Relaxed structures from a DFT study of the gas-phase ligand exchange SiH(N(CH3)2)3 + AlH3 → SiH2(N(CH3)2)2 + AlH2(N(CH3)2)

They can include metastable forms and fragments. Learned potentials proposed many of the starting structures.

A free molecule (6 C, 19 H, 3 N and 1 Si atoms, singlet), relaxed in ωB97X-D3(BJ):
29
pbc="F F F"
C -0.457 -2.284 0.543
H 0.637 -2.171 0.525
H -0.765 -2.763 -0.409
H -0.713 -2.983 1.361
N -1.086 -0.997 0.742
C -2.531 -1.04 0.808
H -2.932 -0.035 1.016
H -2.988 -1.393 -0.138
H -2.874 -1.713 1.616
Si -0.278 0.5 0.511
H -0.817 1.471 1.504
N 1.408 0.339 0.794
C 1.9 0.085 2.131
H 1.13 0.341 2.875
H 2.795 0.697 2.349
H 2.176 -0.978 2.286
C 2.374 0.102 -0.256
H 1.932 0.336 -1.236
H 2.722 -0.951 -0.282
H 3.268 0.74 -0.125
N -0.58 1.124 -1.059
C -0.215 2.487 -1.382
H -0.062 3.068 -0.459
H -1.011 2.985 -1.966
H 0.72 2.546 -1.974
C -0.874 0.294 -2.207
H -1.16 -0.716 -1.88
H -0.007 0.197 -2.892
H -1.713 0.711 -2.796

The products' complex (1 Al, 6 C, 22 H, 3 N and 1 Si atoms, singlet), relaxed in ωB97X-D3(BJ):
33
pbc="F F F"
C -0.225 3.021 0.824
H -1.167 3.277 0.302
H 0.353 3.954 0.952
H -0.482 2.64 1.822
N 0.532 2.018 0.077
C 0.936 2.557 -1.221
H 1.53 1.821 -1.782
H 1.554 3.466 -1.109
H 0.054 2.812 -1.837
Si -0.597 0.165 -0.128
H -1.21 0.647 1.137
N 1.035 -0.606 0.342
C 1.722 -1.177 -0.834
H 1.123 -1.99 -1.275
H 2.706 -1.575 -0.54
H 1.881 -0.404 -1.596
C 0.87 -1.646 1.374
H 1.856 -1.974 1.739
H 0.304 -1.242 2.224
H 0.331 -2.515 0.966
N -1.69 -1.19 -0.336
C -1.797 -1.931 -1.572
H -2.856 -2.073 -1.865
H -1.342 -2.942 -1.507
H -1.294 -1.389 -2.388
C -2.449 -1.778 0.744
H -3.516 -1.888 0.468
H -2.083 -2.785 1.029
H -2.398 -1.138 1.638
Al 1.875 1.049 0.996
H -0.571 0.539 -1.569
H 1.685 1.102 2.58
H 3.329 1.174 0.344

The reactants' complex (1 Al, 6 C, 22 H, 3 N and 1 Si atoms, singlet), relaxed in ωB97X-D3(BJ):
33
pbc="F F F"
C -2.26 -1.288 1.29
H -2.779 -0.324 1.414
H -2.42 -1.872 2.214
H -2.732 -1.834 0.452
N -0.842 -1.076 1.066
C -0.062 -2.303 1.046
H 1.003 -2.079 0.899
H -0.171 -2.842 2.005
H -0.381 -2.974 0.229
Si -0.212 0.424 0.584
H -1.021 1.481 1.242
N 1.429 0.686 0.951
C 2.585 0.136 0.265
H 2.294 -0.343 -0.678
H 3.091 -0.63 0.883
H 3.324 0.93 0.049
C 1.749 1.205 2.272
H 0.858 1.64 2.748
H 2.515 1.998 2.202
H 2.14 0.415 2.941
N -0.485 0.719 -1.188
C 0.379 1.788 -1.737
H 1.426 1.465 -1.738
H 0.293 2.712 -1.14
H 0.08 1.996 -2.774
C -1.908 1.1 -1.383
H -2.563 0.344 -0.932
H -2.128 1.143 -2.461
H -2.118 2.083 -0.93
Al -0.293 -0.971 -2.299
H -0.361 -0.325 -3.769
H 1.135 -1.558 -1.863
H -1.563 -1.848 -1.862
